Relaxed surfaces of Eu2Mn5Al12 (R-3m)

Miller indices refer to the conventional cell with roughly a = 9.1 Å, c = 13.1 Å. A slab's termination, or an adsorbate's site, needn't be the most stable one. Unless it was free, the lattice is the bulk crystal's, which may come from another functional.

A (12-32) slab (48 Al, 8 Eu and 20 Mn atoms, net moment 94.2 μB), relaxed in r2SCAN with the first 28 atoms held:
76
Lattice="10.3402 0 0 1.1464 11.3767 0 0 0 26.2772" pbc="T T F"
Mn 6.864 9.776 11.25
Al 7.483 0.303 11.621
Al 7.802 7.408 11.567
Mn 2.232 4.446 11.732
Al 2.632 7.099 11.797
Al 8.083 4.639 11.99
Al 10.359 6.267 12.009
Eu 3.477 10.372 12.051
Al 6.341 2.494 12.394
Mn 8.913 2.255 12.537
Mn 3.743 2.187 12.588
Al 1.171 1.982 12.776
Eu 5.107 5.463 13.096
Al 8.629 9.587 13.181
Al 10.79 11.285 13.275
Al 6.018 8.601 13.389
Mn 6.277 11.363 13.38
Al 11.188 8.504 13.462
Al 10.359 4.192 13.556
Mn 1.694 6.119 13.976
Al 2.632 3.751 14.292
Al 3.459 8.023 14.346
Mn 7.402 0.789 14.457
Al 7.802 3.442 14.523
Al 2.913 0.982 14.715
Al 5.189 2.61 14.735
Eu 8.647 6.715 14.776
Al 2.317 10.214 15.12
Al 7.421 5.736 7.68
Al 9.611 7.288 7.903
Al 10.036 4.508 7.959
Al 5.03 4.554 7.981
Mn 5.143 7.297 8.057
Al 9.191 0.161 8.194
Mn 0.524 2.08 8.446
Al 2.354 3.999 8.721
Al 2.535 10.967 8.923
Mn 7.374 8.044 9.124
Al 5.279 9.887 9.086
Al 7.93 10.719 9.069
Eu 7.505 2.655 9.226
Al 2.936 8.361 9.268
Al 1.164 6.187 9.579
Mn 3.738 5.937 9.797
Mn 8.9 5.847 9.903
Al 6.327 5.62 10.092
Al 2.327 1.873 10.369
Eu 10.34 9.106 10.436
Al 4.483 3.573 10.538
Al 4.889 0.799 10.623
Mn 10.29 3.659 10.642
Al 10.041 0.886 10.691
Al 5.158 7.883 10.851
Mn 10.053 9.897 15.295
Mn 4.888 9.98 15.252
Al 7.481 9.737 15.504
Eu 10.255 1.772 15.907
Al 3.443 5.923 15.937
Al 5.681 7.605 15.97
Mn 1.088 7.733 16.083
Al 6.061 4.851 16.233
Al 0.852 4.961 16.191
Al 5.129 0.534 16.357
Mn 6.882 2.405 16.803
Mn 3.441 8.545 17.006
Al 7.789 -0.001 17.138
Al 8.64 4.297 17.173
Al 3.666 11.295 17.247
Al 9.133 8.693 17.42
Al 1.195 10.061 17.506
Eu 3.475 3.144 17.573
Mn 10.018 6.353 18.033
Al 7.443 6.587 17.992
Mn 4.837 6.312 18.147
Al 2.248 6.492 18.243
Eu 6.19 9.545 18.498

A (02-21) slab (36 Al, 6 Eu and 15 Mn atoms, net moment 68.2 μB), relaxed in r2SCAN with the first 19 atoms held:
57
Lattice="9.122 0 0 -4.561 9.2799 0 0 0 26.5023" pbc="T T F"
Al -2.473 6.2 11.518
Al 2.473 6.2 11.518
Mn 4.561 2.198 11.59
Al 1.961 3.541 11.994
Al 7.161 3.541 11.994
Mn 4.561 4.728 12.339
Al 2.341 0.818 12.518
Al 6.781 0.818 12.518
Al 0 5.428 12.619
Eu 4.561 7.932 13.287
Al -1.294 7.701 13.614
Al 1.294 7.701 13.614
Mn 4.561 0.652 13.828
Mn -2.238 5.271 13.898
Mn 2.238 5.271 13.898
Al 3.256 2.905 14.144
Al 5.866 2.905 14.144
Eu 0 2.597 14.454
Al 4.561 5.174 14.985
Al 2.016 2.682 7.764
Al 7.106 2.682 7.764
Mn 4.561 7.98 7.962
Al 2.41 0.043 8.092
Al 6.712 0.043 8.092
Mn 0 1.187 8.721
Al 4.561 1.857 8.665
Al -2.253 6.711 8.752
Al 2.253 6.711 8.752
Eu 0 4.438 9.539
Al 3.247 4.206 9.677
Al 5.875 4.206 9.677
Mn 4.561 6.408 10.026
Mn 2.332 1.749 10.135
Mn 6.79 1.749 10.135
Al -3.237 8.657 10.411
Al 3.237 8.657 10.411
Eu 0 8.359 10.603
Al 0 1.634 11.293
Al 2.438 0.461 15.299
Al 6.684 0.461 15.299
Mn 0 5.733 15.365
Al -2.607 7.066 15.786
Al 2.607 7.066 15.786
Mn 0 8.274 16.005
Al 2.242 4.321 16.35
Al 6.88 4.321 16.35
Al 4.561 8.999 16.427
Eu 4.561 2.111 17.062
Al 1.354 1.929 17.512
Al 7.768 1.929 17.512
Mn 0 4.119 17.618
Mn -2.319 8.777 17.759
Mn 2.319 8.777 17.759
Al -1.279 6.395 17.928
Al 1.279 6.395 17.928
Eu 4.561 6.216 18.225
Al 0 8.606 18.716
